Relaxed structures: P63/mmc Zr3Al3C5(0001) on F-43m BP(111)B

4 cells of Zr3Al3C5(0001) on 4 of BP(111)B, with [2-1-10] along [10-1]; the film is strained by −4.3% and −4.3% in the plane and +2.4% along its normal. The learned potential PET-MAD placed the film on the substrate, for up to three pairs of terminations. DFT then relaxed up to 6 Å on each side of the interface, with the rest of the substrate held and the rest of the film rigid, and the same atoms of each slab alone.

The interface (12 Al, 36 B, 20 C, 36 P and 12 Zr atoms), relaxed in r2SCAN+rVV10:
116
Lattice="6.4021 0 0 -3.201 5.5444 0 0 0 51.2" pbc="T T F"
P 1.602 4.63 6.636
B 4.812 0.741 8.008
B 0.168 3.811 8.009
B 3.041 3.795 8.009
B 1.608 0.942 8.287
P -0.006 1.873 8.494
P 3.224 1.863 8.491
P -1.597 4.618 8.486
P 1.609 4.624 9.007
B -0.007 1.842 10.597
B 3.207 1.867 10.594
B -1.594 4.613 10.581
B 1.591 4.623 10.864
P 3.176 0.03 11.298
P -1.598 2.775 11.257
P 1.596 2.757 11.305
P -3.175 5.539 11.299
B 0 0 13.256
B 3.201 0 13.256
B -1.6 2.772 13.256
B 1.601 2.772 13.256
P 1.601 0.924 13.909
P 4.802 0.924 13.909
P 0 3.696 13.909
P 3.201 3.696 13.909
B 1.601 0.924 15.869
B 4.802 0.924 15.869
B 0 3.696 15.869
B 3.201 3.696 15.869
P 0 1.848 16.523
P 3.201 1.848 16.523
P -1.601 4.62 16.523
P 1.601 4.62 16.523
B 0 1.848 18.483
B 3.201 1.848 18.483
B -1.601 4.62 18.483
B 1.601 4.62 18.483
P 0 0 19.137
P 3.201 0 19.137
P -1.6 2.772 19.137
P 1.601 2.772 19.137
B 0 0 21.097
B 3.201 0 21.097
B -1.601 2.772 21.097
B 1.601 2.772 21.097
P 1.601 0.924 21.75
P 4.802 0.924 21.75
P 0 3.696 21.75
P 3.201 3.696 21.75
B 1.601 0.924 23.71
B 4.802 0.924 23.71
B 0 3.696 23.71
B 3.201 3.696 23.71
P 0 1.848 24.364
P 3.201 1.848 24.364
P -1.601 4.62 24.364
P 1.601 4.62 24.364
B 3.2 1.846 26.229
B -0.001 1.845 26.372
B -1.602 4.619 26.372
B 1.601 4.62 26.372
P 3.2 0.046 26.989
P 1.64 2.747 26.988
P 4.759 2.747 26.989
P 3.201 5.543 27.019
B 3.198 0.706 28.835
B 2.212 2.415 28.835
B 4.185 2.415 28.835
B 3.198 5.541 28.976
P 1.538 0.887 29.782
P 4.858 0.887 29.783
P 3.198 3.762 29.783
Al 1.605 0.926 32.173
Al 4.784 0.925 32.173
Al 3.194 3.679 32.173
Al -0.006 3.691 32.282
C -0.005 1.846 32.939
C -1.601 4.612 32.935
C 1.591 4.612 32.938
C 3.196 1.842 32.956
Zr 3.189 0.005 34.521
Zr 1.594 2.767 34.524
Zr 4.784 2.766 34.521
Zr 3.189 5.542 34.484
C 1.586 0.92 35.814
C 4.792 0.92 35.815
C -0.01 3.693 35.824
C 3.189 3.697 35.814
Zr -0.011 1.844 37.226
Zr 3.191 1.845 37.225
Zr -1.612 4.618 37.229
Zr 1.59 4.618 37.226
C 3.185 0 38.644
C 6.386 0 38.644
C 1.584 2.772 38.644
C 4.785 2.772 38.644
Zr 1.584 0.924 39.935
Zr 4.785 0.924 39.935
Zr -0.016 3.697 39.935
Zr 3.185 3.697 39.935
C -0.015 1.85 41.385
C 3.186 1.85 41.385
C -1.616 4.622 41.385
C 1.585 4.622 41.385
Al 3.186 0.002 42.298
Al 6.387 0.002 42.298
Al 1.585 2.774 42.298
Al 4.787 2.774 42.298
C 1.581 2.77 44.258
C 4.782 2.77 44.258
C -0.019 5.543 44.258
C 3.182 5.543 44.258
Al -0.02 1.847 44.54
Al 3.181 1.847 44.54
Al -1.62 4.619 44.54
Al 1.581 4.619 44.54

The strained slab of P63/mmc Zr3Al3C5(0001) alone (12 Al, 20 C and 12 Zr atoms), relaxed in r2SCAN+rVV10:
44
Lattice="6.4021 0 0 -3.201 5.5444 0 0 0 25.6" pbc="T T F"
Al 1.59 0.916 6.608
Al 4.791 0.916 6.608
Al -0.01 3.688 6.608
Al 3.191 3.688 6.608
C -0.01 1.84 7.325
C 3.191 1.84 7.325
C -1.611 4.612 7.326
C 1.591 4.612 7.325
Zr 1.591 2.764 8.926
Zr 4.792 2.764 8.926
Zr -0.01 5.536 8.926
Zr 3.191 5.536 8.926
C 1.591 0.916 10.238
C 4.792 0.916 10.238
C -0.01 3.688 10.238
C 3.191 3.688 10.238
Zr -0.009 1.84 11.636
Zr 3.192 1.84 11.636
Zr -1.61 4.612 11.636
Zr 1.591 4.612 11.636
C 1.59 2.764 13.059
C 4.791 2.764 13.059
C -0.01 5.536 13.059
C 3.191 5.536 13.059
Zr 1.59 0.916 14.35
Zr 4.791 0.916 14.35
Zr -0.01 3.689 14.35
Zr 3.191 3.689 14.35
C -0.009 1.842 15.8
C 3.192 1.842 15.8
C -1.61 4.614 15.8
C 1.591 4.614 15.8
Al 1.591 2.766 16.713
Al 4.792 2.766 16.713
Al -0.009 5.539 16.713
Al 3.192 5.539 16.713
C 1.587 2.762 18.673
C 4.788 2.762 18.673
C -0.013 5.535 18.673
C 3.188 5.535 18.673
Al -0.014 1.839 18.955
Al 3.187 1.839 18.955
Al -1.614 4.611 18.955
Al 1.587 4.611 18.955

The interface (12 Al, 36 B, 20 C, 36 P and 12 Zr atoms), relaxed in r2SCAN+rVV10:
116
Lattice="6.4021 0 0 -3.201 5.5444 0 0 0 50.4" pbc="T T F"
B 0.001 0.061 7.186
B -1.555 2.751 7.185
B 1.553 2.755 7.185
P 1.666 0.895 7.364
P 4.736 0.891 7.365
P 3.2 3.703 7.416
P -0.001 3.779 7.361
B 1.612 0.921 9.404
B 4.798 0.921 9.405
B 0.004 3.706 9.403
B 3.204 3.699 9.457
P 0.004 1.849 10.049
P 3.204 1.844 10.065
P -1.592 4.624 10.064
P 1.598 4.625 10.065
B 0 1.848 12.022
B 3.201 1.848 12.022
B -1.601 4.62 12.022
B 1.601 4.62 12.022
P 0 0 12.675
P 3.201 0 12.675
P -1.601 2.772 12.675
P 1.601 2.772 12.675
B 0 0 14.636
B 3.201 0 14.636
B -1.6 2.772 14.636
B 1.601 2.772 14.636
P 1.601 0.924 15.289
P 4.802 0.924 15.289
P 0 3.696 15.289
P 3.201 3.696 15.289
B 1.601 0.924 17.249
B 4.802 0.924 17.249
B 0 3.696 17.249
B 3.201 3.696 17.249
P 0 1.848 17.903
P 3.201 1.848 17.903
P -1.601 4.62 17.903
P 1.601 4.62 17.903
B 0 1.848 19.863
B 3.201 1.848 19.863
B -1.601 4.62 19.863
B 1.601 4.62 19.863
P 0 0 20.516
P 3.201 0 20.516
P -1.6 2.772 20.516
P 1.601 2.772 20.516
B 0 0 22.477
B 3.201 0 22.477
B -1.601 2.772 22.477
B 1.601 2.772 22.477
P 1.601 0.924 23.13
P 4.802 0.924 23.13
P 0 3.696 23.13
P 3.201 3.696 23.13
B 1.612 0.935 25.095
B 4.792 0.935 25.095
B 0.001 3.698 25.092
B 3.202 3.722 25.086
P 0.001 1.839 25.73
P -1.593 4.63 25.748
P 1.595 4.63 25.748
P 3.202 1.896 25.765
B 0.002 1.794 27.672
B 3.203 1.903 27.749
B -1.575 4.65 27.704
B 1.577 4.651 27.704
P 3.202 0.08 28.369
P -1.5 2.804 28.406
P 1.504 2.804 28.406
P 3.203 5.499 28.393
B 0.002 3.274 29.922
Al 0.001 5.249 30.733
Al 1.725 2.228 30.848
Al 3.202 5.136 30.798
Al 4.68 2.228 30.85
C 0.003 3.183 31.45
C 1.604 0.446 31.642
C 4.802 0.447 31.642
C 3.203 3.266 31.594
Zr -1.611 4.149 33.15
Zr 1.602 4.148 33.149
Zr -0.003 1.345 33.195
Zr 3.199 1.362 33.219
C 1.595 2.3 34.475
C 4.801 2.3 34.476
C -0.003 5.06 34.474
C 3.198 5.066 34.462
Zr 1.598 0.446 35.891
Zr 4.8 0.448 35.89
Zr -0.002 3.225 35.882
Zr 3.198 3.223 35.885
C -0.007 1.376 37.302
C 3.194 1.376 37.302
C -1.608 4.148 37.302
C 1.593 4.148 37.302
Zr 1.593 2.3 38.593
Zr 4.794 2.3 38.593
Zr -0.007 5.072 38.593
Zr 3.194 5.072 38.593
C 1.594 0.453 40.043
C 4.795 0.453 40.043
C -0.006 3.226 40.043
C 3.195 3.226 40.043
Al -0.006 1.378 40.957
Al 3.195 1.378 40.957
Al -1.607 4.15 40.957
Al 1.594 4.15 40.957
C -0.011 1.374 42.916
C 3.191 1.374 42.916
C -1.611 4.146 42.916
C 1.59 4.146 42.916
Al 1.59 0.45 43.198
Al 4.791 0.45 43.198
Al -0.011 3.223 43.198
Al 3.19 3.223 43.198

The interface (12 Al, 36 B, 20 C, 36 P and 12 Zr atoms), relaxed in r2SCAN+rVV10:
116
Lattice="6.4021 0 0 -3.201 5.5444 0 0 0 50.4" pbc="T T F"
B 0.001 0.061 7.091
B -1.555 2.751 7.09
B 1.553 2.755 7.09
P 1.666 0.895 7.269
P 4.736 0.891 7.27
P 3.2 3.703 7.321
P -0.001 3.779 7.266
B 1.612 0.921 9.309
B 4.798 0.921 9.31
B 0.004 3.706 9.308
B 3.204 3.699 9.362
P 0.004 1.849 9.954
P 3.204 1.844 9.97
P -1.592 4.624 9.968
P 1.598 4.625 9.97
B 0 1.848 11.927
B 3.201 1.848 11.927
B -1.601 4.62 11.927
B 1.601 4.62 11.927
P 0 0 12.58
P 3.201 0 12.58
P -1.601 2.772 12.58
P 1.601 2.772 12.58
B 0 0 14.54
B 3.201 0 14.54
B -1.6 2.772 14.54
B 1.601 2.772 14.54
P 1.601 0.924 15.194
P 4.802 0.924 15.194
P 0 3.696 15.194
P 3.201 3.696 15.194
B 1.601 0.924 17.154
B 4.802 0.924 17.154
B 0 3.696 17.154
B 3.201 3.696 17.154
P 0 1.848 17.808
P 3.201 1.848 17.808
P -1.601 4.62 17.808
P 1.601 4.62 17.808
B 0 1.848 19.768
B 3.201 1.848 19.768
B -1.601 4.62 19.768
B 1.601 4.62 19.768
P 0 0 20.421
P 3.201 0 20.421
P -1.6 2.772 20.421
P 1.601 2.772 20.421
B 0 0 22.381
B 3.201 0 22.381
B -1.601 2.772 22.381
B 1.601 2.772 22.381
P 1.601 0.924 23.035
P 4.802 0.924 23.035
P 0 3.696 23.035
P 3.201 3.696 23.035
B 1.599 0.927 24.993
B 4.809 0.918 25.006
B -0.006 3.698 24.994
B 3.197 3.694 24.993
P 3.206 1.844 25.631
P -1.608 4.623 25.638
P 0.006 1.859 25.66
P 1.594 4.607 25.659
B 3.231 1.828 27.575
B 0.009 1.86 27.64
B -1.615 4.626 27.598
B 1.593 4.603 27.64
P 6.386 0.007 28.237
P 1.655 2.738 28.287
P -1.606 2.789 28.267
P -0.019 5.537 28.267
B 2.002 2.537 30.251
Al 6.11 0.165 30.607
Al 2.926 0.222 30.691
Al 4.468 2.894 30.691
C 1.29 1.376 31.079
C 2.651 3.734 31.079
C 4.548 1.067 31.302
C -0.732 4.115 31.502
Al 0.859 3.196 31.753
Al 1.208 1.1 33.197
Al 4.385 1.16 33.218
Al 2.848 3.942 33.198
Al -0.658 4.072 33.394
C 1.102 3.055 33.925
C 5.993 0.232 34.081
C 2.752 0.308 34.205
C 4.307 3 34.205
Zr -0.471 2.106 35.583
Zr 2.74 2.11 35.606
Zr 1.138 4.893 35.583
Zr -2.078 4.891 35.663
C 1.133 1.19 36.931
C 4.334 1.19 36.931
C -0.467 3.962 36.931
C 2.734 3.962 36.931
Zr 2.733 0.265 38.349
Zr 5.934 0.265 38.349
Zr 1.133 3.037 38.349
Zr 4.334 3.037 38.349
C -0.469 2.111 39.767
C 2.732 2.111 39.767
C -2.069 4.883 39.767
C 1.132 4.883 39.767
Zr 1.131 1.189 41.037
Zr 4.332 1.189 41.037
Zr -0.469 3.961 41.037
Zr 2.732 3.961 41.037
C 2.735 0.263 42.781
C 5.936 0.263 42.781
C 1.135 3.035 42.781
C 4.336 3.035 42.781
Al -0.466 2.112 43.338
Al 2.735 2.112 43.338
Al -2.066 4.885 43.338
Al 1.135 4.885 43.338

The strained slab of P63/mmc Zr3Al3C5(0001) alone (12 Al, 20 C and 12 Zr atoms), relaxed in r2SCAN+rVV10:
44
Lattice="6.4021 0 0 -3.201 5.5444 0 0 0 25.6" pbc="T T F"
Al 2.732 0.263 6.647
Al 5.933 0.263 6.647
Al 1.132 3.035 6.647
Al 4.333 3.035 6.647
C 1.133 1.186 6.914
C 4.334 1.186 6.914
C -0.468 3.958 6.914
C 2.733 3.958 6.914
Al 1.134 1.187 8.879
Al 4.335 1.187 8.879
Al -0.466 3.959 8.879
Al 2.735 3.959 8.879
C 2.735 0.263 9.782
C 5.936 0.263 9.782
C 1.135 3.035 9.782
C 4.336 3.035 9.782
Zr -0.468 2.112 11.229
Zr 2.733 2.112 11.229
Zr -2.069 4.884 11.229
Zr 1.133 4.884 11.229
C 1.133 1.188 12.573
C 4.334 1.188 12.573
C -0.467 3.96 12.573
C 2.734 3.96 12.573
Zr 2.733 0.263 13.991
Zr 5.934 0.263 13.991
Zr 1.133 3.035 13.991
Zr 4.334 3.035 13.991
C -0.469 2.11 15.409
C 2.732 2.11 15.409
C -2.07 4.882 15.409
C 1.132 4.882 15.409
Zr 1.131 1.187 16.68
Zr 4.332 1.187 16.68
Zr -0.469 3.96 16.68
Zr 2.732 3.96 16.68
C 2.735 0.262 18.424
C 5.936 0.262 18.424
C 1.135 3.034 18.424
C 4.336 3.034 18.424
Al -0.466 2.111 18.981
Al 2.735 2.111 18.981
Al -2.067 4.883 18.981
Al 1.135 4.883 18.981
